Relaxed point defects in Si7C7H4 (Amm2)

Each is one defect in a periodic cell, named by the atoms that it adds and removes. Nearby atoms may have rearranged, and its site needn't be the most stable one. Unless it was free, the lattice is the bulk crystal's, which may come from another functional.

H in place of one Si atom (C42H25Si41, charge +1), loosely relaxed in r2SCAN+rVV10:
108
Lattice="-9.2581 0 0 -3.086 0 -8.7399 0 -13.1888 2.185" pbc="T T T"
C -10.797 -0.012 -7.669
C -10.805 -3.067 -7.648
C -7.716 -3.063 -7.647
C -4.631 -3.061 -7.648
H -10.808 -5.819 -7.382
H -7.719 -5.814 -7.388
H -4.633 -5.812 -7.389
H -9.254 -7.679 -7.053
H -6.166 -7.677 -7.069
H -3.09 -7.677 -7.054
Si -9.2 -10.086 -6.577
Si -6.16 -10.091 -6.568
Si -3.121 -10.081 -6.572
Si -7.712 -1.525 -6.553
Si -4.629 -1.523 -6.553
Si -10.806 -4.585 -6.534
Si -7.717 -4.583 -6.539
Si -4.634 -4.582 -6.539
Si -10.801 -1.539 -6.536
C -10.787 -10.384 -5.656
C -7.71 -13.171 -5.467
C -4.625 -13.169 -5.465
C -7.694 -10.096 -5.474
C -4.626 -10.087 -5.465
C -9.261 -4.565 -5.489
C -6.176 -4.558 -5.49
C -3.091 -4.561 -5.489
C -9.255 -1.526 -5.461
C -6.171 -1.521 -5.463
C -3.087 -1.519 -5.455
H -4.666 -7.341 -5.25
H -7.693 -7.338 -5.243
H -9.256 -5.473 -4.864
H -6.178 -5.465 -4.864
H -3.097 -5.466 -4.859
Si -7.703 -11.638 -4.372
Si -4.627 -11.633 -4.373
Si -7.696 -8.559 -4.384
Si -4.654 -8.55 -4.374
Si -9.258 -3.066 -4.36
Si -6.172 -3.06 -4.363
Si -3.088 -3.063 -4.358
Si -10.791 -11.679 -4.326
H -9.992 -8.969 -4.157
H -2.291 -8.3 -3.782
C -9.251 -8.665 -3.39
C -9.245 -11.643 -3.273
C -6.166 -11.63 -3.279
C -3.086 -11.62 -3.274
C -6.183 -8.591 -3.317
C -7.716 -3.064 -3.278
C -4.631 -3.062 -3.278
C -1.544 -3.065 -3.279
C -3.202 -8.517 -3.228
H -9.595 -7.713 -2.969
H -7.72 -5.813 -3.021
H -4.646 -5.807 -3.022
H -1.548 -5.816 -3.019
H -6.176 -7.676 -2.703
H -3.352 -7.655 -2.56
Si -9.251 -13.184 -2.184
Si -6.168 -13.173 -2.192
Si -3.082 -13.17 -2.182
Si -9.256 -10.097 -2.185
Si -6.17 -10.089 -2.19
Si -3.084 -10.068 -2.183
Si -7.719 -4.584 -2.168
Si -4.634 -4.581 -2.167
Si -1.546 -4.586 -2.169
Si -7.712 -1.526 -2.182
Si -4.624 -1.525 -2.182
Si -1.544 -1.528 -2.183
C -7.711 -13.178 -1.098
C -4.633 -13.169 -1.092
C -1.537 -13.174 -1.095
C -7.712 -10.089 -1.099
C -4.63 -10.088 -1.098
C -1.538 -10.081 -1.103
C -9.262 -4.563 -1.12
C -6.177 -4.562 -1.118
C -3.09 -4.56 -1.121
C -9.258 -1.528 -1.096
C -6.17 -1.527 -1.094
C -3.084 -1.52 -1.093
H -7.72 -7.342 -0.856
H -1.515 -7.333 -0.858
H -4.661 -7.329 -0.836
H -9.261 -5.471 -0.497
H -6.177 -5.468 -0.491
H -3.091 -5.467 -0.494
Si -7.712 -11.636 -0.016
Si -4.61 -11.625 -0.014
Si -1.551 -11.628 -0.015
Si -7.715 -8.565 0.001
Si -4.628 -8.559 0.004
Si -1.538 -8.556 -0.003
Si -9.261 -3.066 0.007
Si -6.17 -3.064 0.01
Si -3.087 -3.061 0.006
C -3.081 -8.586 1.048
C -9.251 -11.657 1.073
C -6.175 -11.655 1.078
C -3.08 -11.631 1.084
C -9.252 -8.584 1.06
C -6.174 -8.585 1.059
Si -6.159 -13.184 2.183
Si -3.081 -13.174 2.179
Si -0.005 -13.186 2.18

H in place of one Si atom (C42H25Si41, charge -1), loosely relaxed in r2SCAN+rVV10:
108
Lattice="-9.2581 0 0 -3.086 0 -8.7399 0 -13.1888 2.185" pbc="T T T"
C -10.788 -3.07 -7.656
C -7.701 -3.063 -7.655
C -4.614 -3.061 -7.657
C -10.788 0 -7.654
H -10.789 -5.82 -7.387
H -7.7 -5.81 -7.399
H -4.619 -5.808 -7.399
H -6.176 -7.698 -7.053
H -3.068 -7.699 -7.059
H -9.26 -7.731 -7.023
Si -9.241 -10.13 -6.561
Si -3.076 -10.103 -6.566
Si -10.786 -1.523 -6.56
Si -7.701 -1.517 -6.558
Si -4.614 -1.515 -6.56
Si -6.168 -10.096 -6.545
Si -10.785 -4.582 -6.548
Si -7.701 -4.582 -6.548
Si -4.616 -4.578 -6.549
C -7.7 -13.178 -5.468
C -4.613 -13.171 -5.469
C -10.793 -10.185 -5.542
C -7.708 -10.099 -5.471
C -4.614 -10.094 -5.476
C -9.244 -4.564 -5.497
C -6.157 -4.558 -5.499
C -3.071 -4.561 -5.5
C -9.244 -1.524 -5.468
C -6.156 -1.524 -5.469
C -3.071 -1.52 -5.47
H -7.672 -7.354 -5.222
H -4.64 -7.352 -5.248
H -10.639 -9.305 -4.883
H -9.239 -5.48 -4.883
H -6.157 -5.472 -4.884
H -3.073 -5.47 -4.877
Si -10.781 -11.635 -4.374
Si -7.709 -11.624 -4.373
Si -4.614 -11.624 -4.371
Si -4.626 -8.567 -4.37
Si -9.243 -3.058 -4.372
Si -6.158 -3.056 -4.373
Si -3.071 -3.054 -4.373
Si -7.772 -8.564 -4.331
H -2.209 -8.294 -3.63
C -9.243 -11.631 -3.283
C -6.159 -11.638 -3.286
C -3.07 -11.621 -3.282
C -9.241 -8.593 -3.312
C -6.163 -8.61 -3.34
C -7.7 -3.064 -3.287
C -4.615 -3.061 -3.288
C -1.53 -3.061 -3.288
C -3.193 -8.507 -3.198
H -7.694 -5.814 -3.028
H -4.623 -5.802 -3.03
H -1.542 -5.813 -3.029
H -9.464 -7.642 -2.816
H -6.182 -7.705 -2.71
H -3.409 -7.685 -2.502
Si -9.242 -13.157 -2.197
Si -6.158 -13.167 -2.195
Si -3.07 -13.16 -2.196
Si -6.171 -10.089 -2.191
Si -3.079 -10.073 -2.178
Si -9.261 -10.021 -2.232
Si -7.701 -4.585 -2.183
Si -4.617 -4.576 -2.179
Si -1.531 -4.584 -2.185
Si -7.7 -1.52 -2.191
Si -4.614 -1.518 -2.19
Si -1.528 -1.516 -2.192
C -7.7 -13.181 -1.103
C -4.611 -13.18 -1.106
C -1.529 -13.175 -1.105
C -7.707 -10.115 -1.097
C -4.628 -10.104 -1.093
C -1.536 -10.09 -1.101
C -9.246 -4.561 -1.132
C -6.159 -4.558 -1.129
C -3.073 -4.555 -1.13
C -9.243 -1.524 -1.1
C -6.157 -1.529 -1.099
C -3.07 -1.521 -1.099
H -7.686 -7.362 -0.847
H -4.655 -7.342 -0.806
H -1.554 -7.339 -0.838
H -9.245 -5.479 -0.524
H -6.157 -5.475 -0.518
H -3.072 -5.468 -0.514
Si -7.701 -11.637 -0.009
Si -4.616 -11.641 -0.006
Si -1.531 -11.626 -0.014
Si -7.705 -8.597 -0.004
Si -4.633 -8.587 0.021
Si -1.539 -8.576 -0.001
Si -9.243 -3.059 -0.005
Si -6.157 -3.06 -0.001
Si -3.072 -3.055 -0.002
C -9.251 -8.6 1.047
C -6.151 -11.662 1.076
C -9.252 -11.646 1.075
C -3.071 -11.638 1.086
C -6.172 -8.62 1.066
C -3.081 -8.601 1.057
Si -9.243 -13.168 2.177
Si -6.157 -13.177 2.18
Si -3.072 -13.166 2.181

H in place of one Si atom (C42H25Si41, charge -3), loosely relaxed in r2SCAN+rVV10:
108
Lattice="-9.2581 0 0 -3.086 0 -8.7399 0 -13.1888 2.185" pbc="T T T"
Si -9.26 0.001 -8.721
H -10.812 -5.688 -7.719
C -10.794 -3.12 -7.594
C -7.705 -3.071 -7.644
C -4.623 -3.073 -7.645
C -10.792 -0.027 -7.618
C -7.704 -0.004 -7.634
C -4.617 -0.004 -7.639
H -7.681 -5.808 -7.394
H -4.647 -5.811 -7.392
H -9.299 -7.745 -7.02
H -6.178 -7.727 -7.039
H -3.029 -7.74 -7.039
Si -10.793 -1.582 -6.562
Si -12.321 -13.187 -6.544
Si -6.164 -13.181 -6.542
Si -9.304 -10.122 -6.494
Si -6.178 -10.121 -6.521
Si -3.03 -10.128 -6.526
Si -7.708 -4.582 -6.54
Si -4.623 -4.581 -6.54
Si -7.711 -1.532 -6.542
Si -4.614 -1.534 -6.545
Si -10.797 -5.1 -6.342
H -10.801 -6.507 -5.727
C -10.81 -10.208 -5.532
C -4.618 -10.123 -5.469
C -9.2 -4.604 -5.452
C -6.165 -4.563 -5.494
C -3.133 -4.598 -5.452
C -9.249 -1.54 -5.451
C -6.161 -1.542 -5.454
C -3.079 -1.54 -5.455
C -7.716 -10.109 -5.445
H -7.692 -7.367 -5.19
H -4.642 -7.383 -5.228
H -6.169 -5.482 -4.887
H -9.022 -5.454 -4.774
H -3.31 -5.444 -4.77
Si -10.785 -11.594 -4.392
Si -7.721 -11.633 -4.352
Si -4.61 -11.642 -4.36
Si -4.618 -8.606 -4.36
Si -9.25 -3.078 -4.378
Si -6.165 -3.073 -4.356
Si -3.076 -3.076 -4.376
Si -7.785 -8.575 -4.296
H -2.214 -8.527 -3.815
C -6.16 -11.663 -3.271
C -9.247 -11.645 -3.26
C -3.074 -11.645 -3.268
C -6.154 -8.64 -3.326
C -7.709 -3.081 -3.272
C -4.619 -3.076 -3.271
C -1.535 -3.075 -3.281
C -7.704 -0.018 -3.271
C -4.613 -0.013 -3.278
C -1.539 -0.01 -3.28
C -9.182 -8.587 -3.203
C -3.149 -8.567 -3.239
H -7.685 -5.83 -2.998
H -4.638 -5.819 -2.991
H -1.554 -5.813 -3.023
H -9.692 -7.666 -2.942
H -6.164 -7.739 -2.69
H -3.205 -7.68 -2.596
Si -9.249 -13.175 -2.188
Si -6.163 -13.187 -2.176
Si -3.072 -13.183 -2.191
Si -6.172 -10.118 -2.172
Si -3.072 -10.098 -2.178
Si -9.261 -10.038 -2.2
Si -7.705 -4.597 -2.164
Si -4.63 -4.584 -2.155
Si -1.532 -4.591 -2.174
Si -7.707 -1.539 -2.168
Si -4.626 -1.534 -2.169
Si -1.528 -1.534 -2.176
C -7.701 -10.156 -1.076
C -4.622 -10.127 -1.084
C -1.543 -10.119 -1.081
C -9.252 -4.572 -1.121
C -6.166 -4.565 -1.108
C -3.077 -4.561 -1.119
C -9.249 -1.552 -1.079
C -6.163 -1.55 -1.076
C -3.076 -1.536 -1.084
H -7.669 -7.403 -0.853
H -4.628 -7.379 -0.803
H -1.587 -7.365 -0.812
H -9.239 -5.495 -0.521
H -6.183 -5.485 -0.504
H -3.074 -5.472 -0.501
Si -7.7 -11.664 0.023
Si -4.626 -11.66 0.015
Si -1.534 -11.653 0.002
Si -7.703 -8.625 0.006
Si -4.638 -8.619 0.04
Si -1.536 -8.606 0.02
Si -3.077 -3.064 0.014
Si -9.208 -3.09 0.052
Si -6.206 -3.084 0.058
C -9.269 -11.677 1.078
C -6.144 -11.675 1.098
C -3.078 -11.659 1.101
C -9.25 -8.63 1.052
C -6.173 -8.639 1.076
C -3.083 -8.632 1.074

H in place of one Si atom (C42H25Si41, charge -2, atomic moments summing to 0.5 μB), loosely relaxed in r2SCAN+rVV10:
108
Lattice="-9.2581 0 0 -3.086 0 -8.7399 0 -13.1888 2.185" pbc="T T T"
Si -12.32 0.001 -8.727
Si -9.261 0 -8.728
H -10.806 -5.692 -7.708
C -10.794 -3.118 -7.596
C -7.704 -3.073 -7.645
C -4.622 -3.072 -7.644
C -10.79 -0.022 -7.622
C -7.705 -0.003 -7.643
C -4.617 0 -7.64
H -7.683 -5.813 -7.39
H -4.646 -5.812 -7.389
H -9.304 -7.732 -7.023
H -6.167 -7.719 -7.045
H -3.029 -7.718 -7.034
Si -10.792 -1.587 -6.562
Si -6.16 -13.187 -6.547
Si -9.288 -10.121 -6.507
Si -6.156 -10.126 -6.536
Si -3.022 -10.109 -6.5
Si -7.707 -4.582 -6.538
Si -4.622 -4.581 -6.536
Si -7.71 -1.537 -6.546
Si -4.614 -1.535 -6.545
Si -10.796 -5.103 -6.329
H -10.796 -6.522 -5.715
C -10.775 -10.182 -5.488
C -7.7 -10.126 -5.469
C -4.612 -10.111 -5.457
C -6.165 -4.563 -5.491
C -9.247 -1.542 -5.455
C -6.162 -1.538 -5.455
C -3.076 -1.538 -5.455
C -9.199 -4.607 -5.448
C -3.132 -4.603 -5.446
H -7.705 -7.37 -5.221
H -4.664 -7.37 -5.216
H -6.167 -5.478 -4.877
H -9.019 -5.452 -4.763
H -3.309 -5.445 -4.758
Si -7.71 -11.651 -4.361
Si -10.784 -11.615 -4.384
Si -4.608 -11.646 -4.359
Si -7.734 -8.598 -4.374
Si -4.636 -8.592 -4.354
Si -9.25 -3.08 -4.376
Si -6.164 -3.071 -4.355
Si -3.075 -3.076 -4.374
Si -9.245 -0.005 -4.37
Si -6.161 -0.001 -4.361
Si -3.07 0.001 -4.373
H -2.27 -8.494 -3.833
C -9.245 -11.665 -3.268
C -6.16 -11.657 -3.272
C -3.071 -11.644 -3.266
C -9.174 -8.649 -3.265
C -6.183 -8.629 -3.311
C -7.708 -3.079 -3.271
C -4.619 -3.076 -3.27
C -1.534 -3.075 -3.281
C -7.704 -0.009 -3.27
C -4.612 -0.009 -3.278
C -1.532 -0.007 -3.278
C -3.173 -8.556 -3.218
H -9.729 -7.739 -3.045
H -7.696 -5.829 -2.993
H -4.644 -5.82 -2.988
H -1.543 -5.817 -3.017
H -6.191 -7.722 -2.685
H -3.23 -7.664 -2.581
Si -9.271 -10.119 -2.181
Si -6.172 -10.121 -2.171
Si -3.083 -10.102 -2.174
Si -7.707 -4.59 -2.155
Si -4.63 -4.583 -2.153
Si -1.532 -4.588 -2.169
Si -7.704 -1.539 -2.166
Si -4.624 -1.537 -2.17
Si -1.526 -1.538 -2.175
C -7.711 -10.131 -1.085
C -4.627 -10.119 -1.081
C -1.545 -10.115 -1.082
C -9.253 -4.569 -1.115
C -6.167 -4.567 -1.106
C -3.077 -4.565 -1.117
C -9.248 -1.546 -1.08
C -6.161 -1.547 -1.077
C -3.074 -1.536 -1.087
H -7.701 -7.4 -0.852
H -4.632 -7.37 -0.806
H -1.542 -7.371 -0.824
H -9.242 -5.487 -0.507
H -6.181 -5.483 -0.495
H -3.074 -5.475 -0.497
Si -7.705 -11.661 0.021
Si -4.624 -11.662 0.009
Si -1.528 -11.659 0.008
Si -7.707 -8.614 0.025
Si -4.634 -8.605 0.037
Si -1.527 -8.601 0.028
Si -3.076 -3.066 0.015
Si -9.208 -3.086 0.055
Si -6.206 -3.084 0.058
C -9.257 -11.655 1.097
C -6.148 -11.663 1.091
C -3.074 -11.657 1.095
C -9.247 -8.621 1.075
C -6.169 -8.629 1.078
C -3.078 -8.626 1.071

H in place of one C atom (C41H25Si42, charge +1), loosely relaxed in r2SCAN+rVV10:
108
Lattice="-9.2581 0 0 -3.086 0 -8.7399 0 -13.1888 2.185" pbc="T T T"
Si -6.16 -0.001 -8.718
C -10.791 -3.074 -7.63
C -7.707 -3.07 -7.629
C -4.62 -3.062 -7.63
H -10.795 -5.831 -7.366
H -7.703 -5.824 -7.37
H -4.63 -5.812 -7.38
H -9.229 -7.674 -7.077
H -6.203 -7.694 -7.127
H -3.089 -7.668 -7.063
Si -6.183 -10.105 -6.561
Si -12.33 -13.186 -6.53
Si -9.239 -13.187 -6.538
Si -9.244 -10.089 -6.539
Si -3.097 -10.083 -6.533
Si -10.795 -4.593 -6.522
Si -7.707 -4.589 -6.523
Si -4.625 -4.583 -6.524
Si -10.786 -1.541 -6.532
Si -7.703 -1.534 -6.532
Si -4.62 -1.525 -6.533
H -5.409 -7.411 -5.554
C -4.64 -10.06 -5.452
C -9.251 -4.574 -5.474
C -6.166 -4.558 -5.474
C -3.082 -4.574 -5.475
C -10.782 -13.186 -5.448
C -7.702 -13.18 -5.447
C -4.615 -13.163 -5.442
C -10.813 -10.099 -5.427
C -7.715 -10.09 -5.445
C -9.245 -1.535 -5.442
C -6.161 -1.523 -5.442
C -3.073 -1.535 -5.446
H -7.806 -7.341 -5.152
H -11.056 -7.348 -4.862
H -9.248 -5.481 -4.848
H -6.168 -5.462 -4.845
H -3.092 -5.479 -4.844
Si -4.893 -8.407 -4.589
Si -7.702 -11.65 -4.355
Si -4.631 -11.62 -4.357
Si -10.776 -11.673 -4.349
Si -10.733 -8.665 -4.282
Si -7.745 -8.581 -4.328
Si -9.248 -3.075 -4.343
Si -6.162 -3.063 -4.344
Si -3.077 -3.077 -4.343
Si -9.241 -0.01 -4.347
Si -3.073 -0.025 -4.342
H -3.679 -7.728 -4.129
C -9.24 -11.655 -3.259
C -3.07 -11.658 -3.273
C -6.162 -11.634 -3.266
C -6.197 -8.58 -3.278
C -7.706 -3.07 -3.26
C -4.62 -3.069 -3.26
C -1.533 -3.079 -3.26
C -1.528 -0.002 -3.255
C -9.255 -8.634 -3.227
H -2.63 -9.006 -3.115
H -7.711 -5.822 -3
H -4.628 -5.818 -2.999
H -1.544 -5.837 -2.99
H -6.207 -7.667 -2.664
H -9.256 -7.712 -2.627
Si -6.163 -13.181 -2.17
Si -6.156 -10.101 -2.188
Si -7.707 -4.589 -2.151
Si -4.621 -4.589 -2.15
Si -7.703 -1.534 -2.161
Si -4.618 -1.536 -2.16
Si -1.531 -1.546 -2.157
Si -3.019 -10.266 -2.079
Si -9.217 -10.153 -2.135
Si -1.537 -4.597 -2.148
C -7.701 -13.177 -1.07
C -4.619 -13.18 -1.077
C -7.681 -10.108 -1.071
C -4.6 -10.089 -1.125
C -1.5 -10.14 -1.054
C -9.25 -4.568 -1.102
C -6.165 -4.567 -1.102
C -3.079 -4.568 -1.1
C -9.245 -1.528 -1.07
C -6.16 -1.527 -1.074
C -3.074 -1.53 -1.072
H -4.642 -7.352 -0.872
H -1.555 -7.4 -0.899
H -7.71 -7.354 -0.841
H -9.245 -5.473 -0.473
H -6.164 -5.473 -0.476
H -3.083 -5.476 -0.476
Si -4.612 -11.654 0.017
Si -1.518 -11.68 0.05
Si -7.699 -11.646 0.026
Si -7.709 -8.574 0.018
Si -4.627 -8.571 -0.012
Si -1.54 -8.587 0.01
Si -9.249 -3.069 0.027
Si -6.161 -3.069 0.026
Si -3.077 -3.07 0.027
C -3.096 -8.62 1.024
C -9.237 -11.635 1.13
C -6.159 -11.625 1.115
C -3.077 -11.649 1.108
C -9.257 -8.59 1.07
C -6.163 -8.6 1.063

H in place of one C atom (C41H25Si42, charge -1), loosely relaxed in r2SCAN+rVV10:
108
Lattice="-9.2581 0 0 -3.086 0 -8.7399 0 -13.1888 2.185" pbc="T T T"
C -10.806 -3.092 -7.669
C -7.72 -3.084 -7.673
C -4.637 -3.096 -7.673
C -10.799 -0.031 -7.68
C -7.718 -0.007 -7.671
C -4.643 -0.031 -7.68
H -10.81 -5.844 -7.402
H -7.723 -5.832 -7.414
H -4.637 -5.848 -7.398
H -9.263 -7.723 -7.055
H -6.18 -7.706 -7.061
H -3.087 -7.738 -7.03
Si -9.266 -10.13 -6.567
Si -6.175 -10.118 -6.575
Si -3.09 -10.144 -6.558
Si -10.808 -4.606 -6.563
Si -7.721 -4.601 -6.566
Si -4.635 -4.609 -6.563
Si -10.806 -1.547 -6.574
Si -7.719 -1.536 -6.575
Si -4.636 -1.548 -6.577
C -10.802 -10.168 -5.495
C -4.64 -10.162 -5.5
C -7.72 -10.12 -5.487
C -9.264 -4.582 -5.515
C -6.179 -4.582 -5.515
C -3.093 -4.585 -5.511
C -3.091 -1.551 -5.488
C -9.261 -1.545 -5.484
C -6.177 -1.545 -5.485
H -7.732 -7.372 -5.25
H -9.262 -5.492 -4.894
H -6.182 -5.492 -4.892
H -3.092 -5.5 -4.895
H -11.293 -7.559 -4.667
H -4.169 -7.547 -4.68
Si -10.808 -11.685 -4.392
Si -7.721 -11.654 -4.382
Si -4.635 -11.683 -4.394
Si -7.728 -8.596 -4.386
Si -9.263 -3.075 -4.388
Si -6.178 -3.076 -4.389
Si -3.091 -3.076 -4.389
Si -9.264 -0.002 -4.389
Si -6.175 -0.001 -4.391
Si -10.854 -8.877 -4.121
Si -4.597 -8.868 -4.128
C -9.264 -11.659 -3.292
C -6.177 -11.658 -3.295
C -3.093 -11.7 -3.336
C -9.209 -8.632 -3.3
C -6.24 -8.629 -3.309
C -7.72 -3.088 -3.303
C -4.636 -3.07 -3.307
C -1.548 -3.069 -3.305
C -7.719 -0.016 -3.297
C -4.631 0 -3.307
C -1.552 -0.001 -3.303
H -4.699 -5.789 -3.08
H -1.48 -5.785 -3.078
H -7.724 -5.835 -3.034
H -9.264 -7.715 -2.696
H -6.181 -7.713 -2.704
Si -3.089 -10.014 -2.454
H -3.41 -7.335 -2.548
H -2.735 -7.14 -2.252
Si -3.092 -13.184 -2.218
Si -9.259 -10.124 -2.171
Si -6.181 -10.122 -2.177
Si -7.721 -4.6 -2.191
Si -4.645 -4.587 -2.206
Si -1.537 -4.583 -2.203
Si -7.721 -1.544 -2.202
Si -4.634 -1.529 -2.209
Si -1.549 -1.529 -2.205
C -3.092 -4.581 -1.164
C -7.719 -10.143 -1.083
C -4.602 -10.09 -1.143
C -1.577 -10.093 -1.134
C -9.262 -4.574 -1.141
C -6.178 -4.574 -1.143
C -9.264 -1.55 -1.114
C -6.173 -1.547 -1.118
C -3.094 -1.544 -1.119
H -7.733 -7.394 -0.841
H -4.704 -7.344 -0.808
H -1.474 -7.348 -0.794
H -9.271 -5.492 -0.531
H -6.169 -5.491 -0.533
H -3.097 -5.493 -0.546
Si -7.72 -11.671 0.001
Si -4.617 -11.63 -0.04
Si -1.564 -11.632 -0.033
Si -7.724 -8.621 0.018
Si -4.64 -8.603 -0.006
Si -1.539 -8.613 0.005
Si -9.262 -3.079 -0.015
Si -6.177 -3.077 -0.016
Si -3.091 -3.08 -0.025
Si -6.171 -0.005 -0.029
Si -3.093 -0.001 -0.031
Si -0.008 -0.011 -0.023
C -3.092 -8.606 1.044
C -9.271 -11.673 1.069
C -6.165 -11.663 1.066
C -3.095 -11.657 1.065
C -9.262 -8.636 1.071
C -6.177 -8.628 1.056

H in place of one C atom (C41H25Si42, charge +2, atomic moments summing to 0.5 μB), loosely relaxed in r2SCAN+rVV10:
108
Lattice="-9.2581 0 0 -3.086 0 -8.7399 0 -13.1888 2.185" pbc="T T T"
H -11.244 -0.024 -7.983
C -7.711 -3.078 -7.637
C -4.63 -3.079 -7.643
C -10.799 -3.037 -7.647
C -7.698 0.001 -7.616
C -4.652 0 -7.643
H -10.796 -5.779 -7.451
H -7.718 -5.834 -7.394
H -4.633 -5.835 -7.398
H -9.238 -7.702 -7.039
H -6.17 -7.696 -7.046
H -3.09 -7.704 -7.037
Si -4.634 -1.547 -6.557
Si -9.24 -10.104 -6.532
Si -6.167 -10.1 -6.544
Si -3.096 -10.114 -6.544
Si -10.8 -4.602 -6.536
Si -7.71 -4.612 -6.537
Si -4.636 -4.611 -6.543
Si -7.693 -1.556 -6.537
Si -10.765 -1.673 -6.406
C -10.796 -10.146 -5.46
C -7.707 -10.108 -5.452
C -4.627 -10.109 -5.458
C -9.258 -4.58 -5.491
C -6.171 -4.582 -5.485
C -3.087 -4.582 -5.498
C -6.16 -1.539 -5.453
C -3.084 -1.523 -5.463
C -9.224 -1.54 -5.427
H -10.794 -7.4 -5.254
H -7.715 -7.355 -5.212
H -4.628 -7.356 -5.217
H -9.271 -5.498 -4.878
H -6.17 -5.492 -4.863
H -3.078 -5.493 -4.876
Si -7.69 -11.631 -4.351
Si -4.63 -11.641 -4.373
Si -7.706 -8.575 -4.351
Si -4.631 -8.577 -4.357
Si -6.17 -3.085 -4.359
Si -3.088 -3.104 -4.352
Si -6.167 0.001 -4.368
Si -10.797 -8.583 -4.347
Si -9.244 -3.111 -4.33
Si -10.757 -11.515 -4.223
C -3.08 -11.665 -3.279
C -6.156 -11.648 -3.268
C -9.253 -8.606 -3.303
C -6.167 -8.605 -3.3
C -3.084 -8.607 -3.311
C -7.703 -3.083 -3.26
C -4.634 -3.078 -3.27
C -1.547 -3.096 -3.28
C -7.704 0 -3.266
C -4.626 0.001 -3.274
C -1.543 0 -3.276
C -9.219 -11.645 -3.238
H -7.712 -5.833 -3.007
H -4.639 -5.829 -3.022
H -1.532 -5.84 -3.01
H -9.265 -7.688 -2.692
H -6.166 -7.694 -2.679
H -3.076 -7.695 -2.69
Si -9.246 -13.187 -2.153
Si -3.08 -13.187 -2.171
Si -6.166 -10.102 -2.174
Si -3.084 -10.085 -2.166
Si -7.711 -4.609 -2.15
Si -4.629 -4.61 -2.16
Si -1.541 -4.615 -2.155
Si -1.565 -1.556 -2.202
Si -7.725 -1.538 -2.182
Si -4.616 -1.541 -2.192
Si -9.24 -10.076 -2.144
C -7.699 -10.104 -1.073
C -4.63 -10.109 -1.085
C -1.543 -10.094 -1.094
C -9.255 -4.575 -1.104
C -6.168 -4.571 -1.103
C -3.086 -4.582 -1.114
C -9.281 -1.556 -1.117
C -6.187 -1.533 -1.07
C -3.092 -1.541 -1.089
H -7.708 -7.356 -0.829
H -4.635 -7.359 -0.843
H -1.528 -7.352 -0.834
H -9.262 -5.485 -0.482
H -6.159 -5.481 -0.482
H -3.089 -5.49 -0.488
Si -0.154 -0.004 -0.116
Si -7.723 -11.65 0.003
Si -4.614 -11.645 -0.008
Si -1.562 -11.634 -0.015
Si -7.707 -8.577 0.033
Si -4.624 -8.576 0.023
Si -1.538 -8.573 0.027
Si -9.273 -3.074 0.009
Si -6.157 -3.08 0.022
Si -3.085 -3.086 0.011
Si -3.084 0.001 -0.014
C -9.276 -11.634 1.072
C -6.184 -11.649 1.114
C -3.09 -11.646 1.096
C -9.251 -8.613 1.08
C -6.164 -8.613 1.08
C -3.082 -8.605 1.07
Si -5.988 -13.185 2.102
